Relaxed structures from a DFT study of an O vacancy near the interface of SiO2 on 4H-SiC(1-100)

They can include metastable forms and reference structures, such as a clean host or a free molecule. Learned potentials proposed many of the starting structures, and made any amorphous part.

A periodic cell (C160H8O137Si224), relaxed in HSE06:
529
Lattice="12.3112 10.0772 0 -12.3112 10.0772 0 -0.1149 0.7693 25.09" pbc="T T T"
Si 4.492 5.264 0.125
C 4.602 7.186 0.145
Si -4.688 5.167 0.201
C -4.546 7.072 0.209
C 7.763 7.069 0.2
C -7.703 7.19 0.164
C 1.487 7.189 0.246
H -9.279 10.022 0.181
H 3.038 10.03 0.185
Si -4.696 15.241 0.184
Si 4.526 15.354 0.186
Si 1.46 5.296 0.313
Si 1.478 15.368 0.328
C 1.49 17.257 0.253
Si -1.57 5.145 0.371
C -1.57 7.037 0.382
Si -1.566 15.22 0.366
C -1.57 17.111 0.377
C -6.257 14.65 1.028
Si 3.005 2.786 1.081
C -3.164 4.54 1.146
Si -9.254 7.759 1.14
Si -6.145 7.769 1.063
Si 3.057 7.759 1.131
Si 6.161 7.763 1.051
Si -6.223 12.767 1.134
Si 3.026 12.861 1.132
C -3.167 14.617 1.135
C 6.073 14.653 1.064
Si -0.025 2.647 1.17
Si -3.13 2.694 1.242
C -0.019 4.535 1.188
C 3.019 4.676 1.166
Si -3.098 7.757 1.212
Si -0.032 7.761 1.194
Si 9.211 7.753 1.206
C -9.271 9.626 1.205
C -0.078 9.64 1.209
C 3.044 9.628 1.207
C 6.165 9.65 1.17
C 9.19 9.65 1.196
C -6.144 9.653 1.17
C -3.12 9.652 1.196
Si -0.019 12.727 1.174
Si -3.131 12.772 1.237
Si 6.095 12.768 1.152
C -0.013 14.612 1.188
C 3.034 14.754 1.195
Si -0.032 17.834 1.195
C -0.08 19.712 1.209
C 1.525 2.086 2.026
Si -10.814 10.27 2.048
Si -7.723 10.281 2.023
Si 4.593 10.278 2.03
C -7.777 12.18 1.984
C 1.528 12.163 2.039
C 4.549 12.177 2.012
C -1.573 2.078 2.084
Si -4.649 10.267 2.099
Si -1.59 10.264 2.108
Si 1.5 10.27 2.052
Si 7.661 10.263 2.1
Si 10.72 10.261 2.108
C -4.686 12.163 2.07
C -1.572 12.158 2.082
C 7.63 12.16 2.079
Si -6.202 5.217 2.883
Si -3.133 5.211 2.927
Si 3.04 5.247 2.936
Si 6.099 5.214 2.86
C -6.162 7.116 2.861
C 3.053 7.135 2.918
C 6.146 7.113 2.85
Si -3.136 15.288 2.918
C 3.054 17.214 2.927
Si -0.032 5.2 2.956
C -3.104 7.107 2.96
C -0.026 7.101 2.951
Si -0.03 15.277 2.957
Si 3.044 15.327 2.957
C -3.105 17.183 2.955
C -0.027 17.177 2.952
Si -1.572 2.703 3.842
Si 1.512 2.706 3.811
C -4.669 4.593 3.81
C -1.586 4.59 3.825
C 1.511 4.596 3.84
C 4.578 4.599 3.795
Si -4.648 7.735 3.818
Si -1.564 7.731 3.844
Si 1.514 7.745 3.827
Si 4.602 7.749 3.782
Si 7.661 7.733 3.812
Si -7.708 7.753 3.787
C -10.813 9.635 3.826
C -7.718 9.642 3.806
C 1.5 9.633 3.828
C 4.594 9.638 3.809
Si -7.75 12.786 3.784
Si -4.666 12.783 3.827
Si -1.573 12.781 3.84
Si 1.512 12.783 3.821
Si 4.569 12.786 3.803
Si 7.65 12.782 3.837
C -4.676 14.671 3.795
C -1.588 14.668 3.819
C 1.51 14.673 3.848
C 4.584 14.677 3.811
Si -1.565 17.808 3.842
Si 1.512 17.824 3.829
C -4.645 9.624 3.853
C -1.577 9.62 3.862
C 7.666 9.621 3.854
C 10.734 9.619 3.862
Si -0.032 0.185 4.726
C -0.029 2.082 4.711
Si -9.265 10.262 4.699
Si -6.191 10.265 4.708
Si -3.11 10.259 4.737
Si -0.032 10.261 4.726
Si 3.047 10.26 4.702
Si 6.123 10.263 4.712
Si 9.201 10.258 4.739
C -9.27 12.157 4.696
C -6.208 12.158 4.683
C -3.117 12.157 4.717
C -0.032 12.158 4.712
C 3.042 12.156 4.702
C 6.11 12.156 4.694
C 9.198 12.155 4.722
Si -4.653 5.226 5.591
Si -1.575 5.225 5.601
Si 1.505 5.226 5.615
Si 4.584 5.226 5.576
C -7.714 7.125 5.574
C -4.644 7.118 5.594
C -1.565 7.115 5.615
C 1.511 7.12 5.609
C 4.596 7.122 5.57
C 7.665 7.117 5.588
Si -4.658 15.303 5.579
Si -1.578 15.302 5.596
Si 1.503 15.304 5.619
Si 4.587 15.305 5.586
C -1.567 17.192 5.613
C 1.51 17.198 5.611
Si -0.036 2.707 6.484
C -3.108 4.595 6.485
C -0.043 4.597 6.499
C 3.05 4.596 6.493
Si -6.179 7.746 6.473
Si -3.105 7.743 6.493
Si -0.031 7.741 6.505
Si 3.058 7.741 6.482
Si 6.132 7.744 6.47
C -9.267 9.632 6.479
C -6.183 9.633 6.479
C -3.101 9.632 6.505
C -0.032 9.63 6.499
C 3.045 9.63 6.48
C 6.13 9.632 6.482
C 9.211 9.631 6.507
Si -9.272 12.782 6.467
Si -6.193 12.781 6.452
Si -3.107 12.783 6.489
Si -0.038 12.784 6.483
Si 3.04 12.782 6.471
Si 6.122 12.781 6.46
Si 9.207 12.783 6.494
C -6.196 14.669 6.457
C -3.112 14.672 6.477
C -0.046 14.674 6.496
C 3.05 14.674 6.495
C 6.118 14.669 6.466
Si -3.106 17.82 6.49
Si -0.033 17.82 6.503
Si 3.057 17.82 6.482
C -0.032 19.708 6.499
C -7.727 12.155 7.322
C -4.654 12.158 7.347
C 4.585 12.155 7.325
C -1.562 2.089 7.396
C 1.495 2.081 7.357
Si -10.807 10.263 7.375
Si -7.725 10.261 7.351
Si -4.643 10.265 7.368
Si -1.562 10.266 7.395
Si 1.505 10.262 7.375
Si 4.588 10.26 7.353
Si 7.67 10.264 7.372
Si 10.75 10.267 7.397
C -1.565 12.165 7.393
C 1.493 12.156 7.355
C 7.661 12.157 7.352
C -6.168 7.118 8.242
C 6.144 7.117 8.239
Si -6.191 15.303 8.226
Si 6.121 15.303 8.232
Si -3.102 5.229 8.265
Si -0.05 5.226 8.284
Si 3.052 5.223 8.281
C -3.1 7.122 8.269
C -0.038 7.119 8.29
C 3.061 7.118 8.269
Si -3.105 15.306 8.257
Si -0.052 15.304 8.278
Si 3.052 15.301 8.28
C -3.101 17.199 8.265
C -0.039 17.197 8.287
C 3.06 17.196 8.269
Si 1.486 2.699 9.127
C -4.656 4.596 9.093
Si -7.69 7.733 9.139
Si -4.637 7.75 9.147
Si 4.623 7.733 9.138
Si 7.675 7.749 9.148
C -7.716 9.617 9.117
C -4.632 9.635 9.14
C 4.596 9.617 9.118
C 7.683 9.635 9.144
Si -7.72 12.783 9.074
Si -4.652 12.786 9.115
Si 1.484 12.775 9.123
Si 4.591 12.783 9.075
Si 7.663 12.786 9.118
C -4.658 14.673 9.088
C 1.487 14.666 9.145
Si -1.559 2.714 9.185
C -1.582 4.606 9.216
C 1.487 4.589 9.154
C 4.608 4.595 9.16
Si -1.58 7.748 9.184
Si 1.513 7.742 9.155
C -10.811 9.632 9.155
C -1.555 9.638 9.174
C 1.501 9.629 9.154
C 10.758 9.639 9.177
Si -1.561 12.791 9.18
C -1.586 14.683 9.205
C 4.607 14.672 9.163
Si -1.581 17.827 9.181
Si 1.512 17.822 9.151
C -9.258 12.126 9.91
C 3.051 12.125 9.905
Si -9.251 10.229 10.004
Si 3.06 10.228 10.002
Si -6.184 10.266 9.986
Si -3.095 10.276 10.04
Si 6.129 10.265 9.988
Si 9.22 10.276 10.047
C -6.205 12.149 9.953
C 6.108 12.148 9.95
C -3.118 12.158 10.011
C 9.195 12.159 10.016
C -0.015 2.1 10.107
Si -0.023 10.269 10.083
C -0.016 12.174 10.103
Si -0.023 20.349 10.088
Si -4.662 5.237 10.838
Si -4.662 15.313 10.834
Si 1.482 5.236 10.925
C -7.645 7.115 10.924
C -4.631 7.136 10.93
C 1.519 7.126 10.935
C 4.672 7.116 10.922
C 7.684 7.136 10.932
Si 1.48 15.313 10.911
C 1.517 17.205 10.928
Si 4.652 5.223 10.97
Si -1.592 5.258 11.026
C -1.6 7.152 10.993
Si -1.595 15.335 11.01
Si 4.648 15.299 10.973
C -1.6 17.229 10.988
Si -9.273 12.778 11.608
Si 3.035 12.777 11.601
C 3.04 4.59 11.736
Si -6.245 12.755 11.706
Si 6.068 12.755 11.701
C 3.033 14.666 11.732
C -3.192 4.567 11.779
Si 3.117 7.7 11.765
Si -6.135 7.808 11.823
Si -0.031 7.759 11.813
Si 6.181 7.809 11.828
C -9.234 9.571 11.785
C 3.078 9.571 11.784
C -6.172 9.682 11.752
C -3.089 9.699 11.83
C 6.141 9.682 11.754
C 9.229 9.701 11.84
Si -3.102 12.764 11.781
Si 9.21 12.765 11.785
C -6.102 14.629 11.845
C -3.19 14.643 11.77
C 6.208 14.628 11.844
Si -0.031 17.84 11.806
Si 3.111 17.775 11.765
Si -0.013 2.755 11.924
C -0.046 4.651 11.949
Si -3.138 7.823 11.866
C -0.018 9.625 11.882
Si -0.013 12.829 11.918
C -0.047 14.726 11.919
Si -3.134 17.901 11.869
C -0.016 19.705 11.89
C 1.615 2.055 12.648
Si -7.718 10.282 12.643
Si 4.594 10.284 12.639
C 1.616 12.129 12.647
C -7.796 12.172 12.594
C -4.707 12.203 12.625
C 4.515 12.173 12.578
C 7.604 12.202 12.624
C -1.577 2.094 12.71
Si -10.734 10.224 12.688
Si 1.573 10.222 12.682
Si -4.662 10.337 12.66
Si 7.651 10.337 12.661
C -1.577 12.165 12.705
Si -1.548 10.293 12.787
Si 10.77 10.301 12.806
O -3.615 4.942 13.133
O -3.612 15.025 13.121
O 3.305 6.933 13.217
O 3.279 17.003 13.217
O -0.082 7.099 13.315
O -0.081 17.177 13.304
Si 3.011 5.345 13.435
Si 2.985 15.414 13.434
O -5.926 7.51 13.451
O 6.398 7.515 13.457
O -3.342 7.57 13.496
Si -5.151 14.53 13.503
Si 7.153 14.523 13.505
O -3.329 17.653 13.501
Si 0.099 5.513 13.65
Si 0.078 15.583 13.606
H -1.644 2.49 13.732
H -1.647 12.557 13.728
O 2.115 2.541 13.925
O 2.125 12.601 13.928
O -4.992 12.919 13.862
O 7.313 12.913 13.862
H -7.676 9.827 14.047
H 4.632 9.834 14.045
Si -8.558 12.865 14.126
Si 3.764 12.861 14.112
O 1.595 5.269 14.186
O -10.549 9.719 14.217
O -4.702 9.731 14.174
O 1.739 9.71 14.21
O 7.616 9.737 14.178
O 1.561 15.327 14.177
O 4.013 4.41 14.316
Si -4.654 8.105 14.323
Si 7.671 8.112 14.33
O 3.995 14.486 14.31
O -1.487 9.833 14.361
O 10.858 9.88 14.394
O -5.693 5.119 14.835
O -5.654 15.213 14.84
O -0.917 15.162 14.804
O -0.819 5.117 14.921
O -8.173 12.19 15.514
O 4.211 12.177 15.478
O 2.799 7.74 15.747
Si 1.773 9.003 15.658
O 2.836 17.823 15.746
Si 1.807 19.086 15.665
O -4.651 7.831 15.915
O 7.69 7.849 15.925
Si -1.119 9.416 15.888
Si -1.079 19.533 15.922
O 0.246 8.535 15.956
O 0.276 18.633 15.968
Si -0.955 14.758 16.369
Si -6.181 15.244 16.363
Si 6.15 15.229 16.376
O -1.155 3.111 16.539
Si -0.852 4.698 16.487
O -7.187 6.404 16.496
O 5.082 6.402 16.455
O -1.276 13.175 16.456
O -2.347 8.676 16.602
O -2.318 18.797 16.619
O -9.967 10.104 16.743
O 2.305 10.103 16.734
Si -8.287 7.52 16.842
Si 3.996 7.521 16.831
O -0.793 10.698 16.794
O 11.582 10.713 16.865
Si 4.225 12.919 16.916
O -6.769 13.847 16.921
Si -8.072 12.921 16.954
O 5.516 13.863 16.966
O -7.64 9.011 17.103
O 4.638 9.017 17.087
O 2.98 13.929 17.114
O 0.473 15 17.132
O -2.161 15.528 17.098
O -4.794 5.221 17.185
O -2.084 5.453 17.19
Si -3.799 8.35 17.231
Si 8.542 8.374 17.24
O -4.868 15.375 17.243
O 3.045 3.881 17.281
O 0.544 4.922 17.329
Si -0.6 12.112 17.469
Si -0.503 2.04 17.559
Si -8.666 10.144 17.719
Si 3.609 10.148 17.705
O 0.95 12.498 17.708
O 1.047 2.411 17.835
Si 1.55 13.997 17.84
O -8.046 11.628 17.934
O 4.21 11.64 17.915
Si 1.628 3.914 18.038
Si -3.471 5.522 18.016
O -4.522 9.633 17.965
O 7.811 9.651 17.978
Si -3.496 15.621 18.004
O 3.269 7.106 18.224
O 3.271 17.186 18.22
O -3.646 7.13 18.321
O -3.603 17.231 18.33
O -1.26 12.218 18.93
O -1.161 2.181 19.021
O -3.432 14.448 19.141
O -3.428 4.37 19.171
O -9.087 9.6 19.188
O 3.198 9.603 19.175
O 1.812 14.403 19.378
Si -4.292 10.202 19.501
Si 8.042 10.216 19.516
O 1.92 4.251 19.606
Si -8.961 8.021 19.558
Si 3.344 8.03 19.554
O -2.723 9.786 19.64
O 9.616 9.819 19.65
O -4.421 11.865 19.778
O 7.918 11.873 19.81
O 4.823 7.793 20.148
O -7.487 7.766 20.155
Si -3.756 13.332 20.306
Si 8.581 13.337 20.341
O -0.61 8.162 20.36
O -0.596 18.27 20.366
O 2.093 7.631 20.468
O -5.301 9.317 20.471
O 7.027 9.326 20.474
Si -1.029 12.246 20.531
O 2.094 17.711 20.467
Si -0.978 2.195 20.63
Si -1.635 9.377 20.757
Si -1.623 19.475 20.776
Si 1.207 14.424 20.875
O 0.192 13.176 21.019
O 0.408 15.832 21.05
O -2.377 2.831 21.128
Si 1.284 4.346 21.113
O 0.439 5.751 21.121
Si 0.627 7.363 21.085
Si -6.2 8.071 21.075
Si 6.114 8.085 21.069
O -0.78 10.729 21.05
O 11.542 10.739 21.117
O -2.408 12.879 21.084
Si 0.627 17.439 21.074
O 0.246 3.091 21.211
O 6.93 6.69 21.247
O -5.375 6.683 21.259
O -4.532 14.268 21.423
O 7.791 14.263 21.454
O -2.622 8.972 21.961
O 9.684 8.97 21.959
O 2.43 14.229 21.954
Si -4.511 5.651 22.179
Si -4.516 15.73 22.159
O -3.073 6.429 22.368
O -3.076 16.503 22.356
O -6.828 8.352 22.532
O 5.486 8.367 22.525
O 0.627 7.94 22.579
O 0.638 17.974 22.585
Si -2.934 7.891 23.085
O -9.377 8.98 23.14
O 2.934 8.993 23.13
Si -2.935 17.964 23.08
Si 2.618 4.508 23.383
Si 2.737 14.588 23.503
Si -7.838 8.931 23.626
Si 4.472 8.943 23.618
O 3.989 5.428 23.698
O -4.999 5.473 23.727
Si 1.408 8.816 23.662
O -11.551 10.301 23.708
O 0.77 10.325 23.709
O -5.005 15.547 23.707
Si 1.406 18.871 23.664
O -7.342 10.493 23.751
O 4.967 10.504 23.752
O 4.086 15.497 23.768
O 1.372 5.439 23.894
O -4.307 8.237 23.927
O 8.004 8.236 23.919
O -1.819 10.948 23.914
O 10.485 10.94 23.915
O -4.663 10.973 23.878
O 7.645 10.978 23.88
O 1.453 15.497 23.921
H -1.625 15.574 24.046
H -1.637 5.499 24.051
O -1.663 8.115 24.069
O -1.664 18.185 24.063
O 2.786 3.285 24.517
Si -0.338 1.033 24.585
Si -0.333 11.122 24.586
Si -6.138 11.191 24.567
Si 6.171 11.198 24.571
Si -3.243 11.283 24.621
Si 9.065 11.283 24.623
O 2.854 13.342 24.577
O -6.354 12.797 24.748
O -0.112 2.65 24.783
O -0.101 12.737 24.786
O 5.959 12.804 24.764
O -3.234 12.902 24.828
O 9.077 12.902 24.833
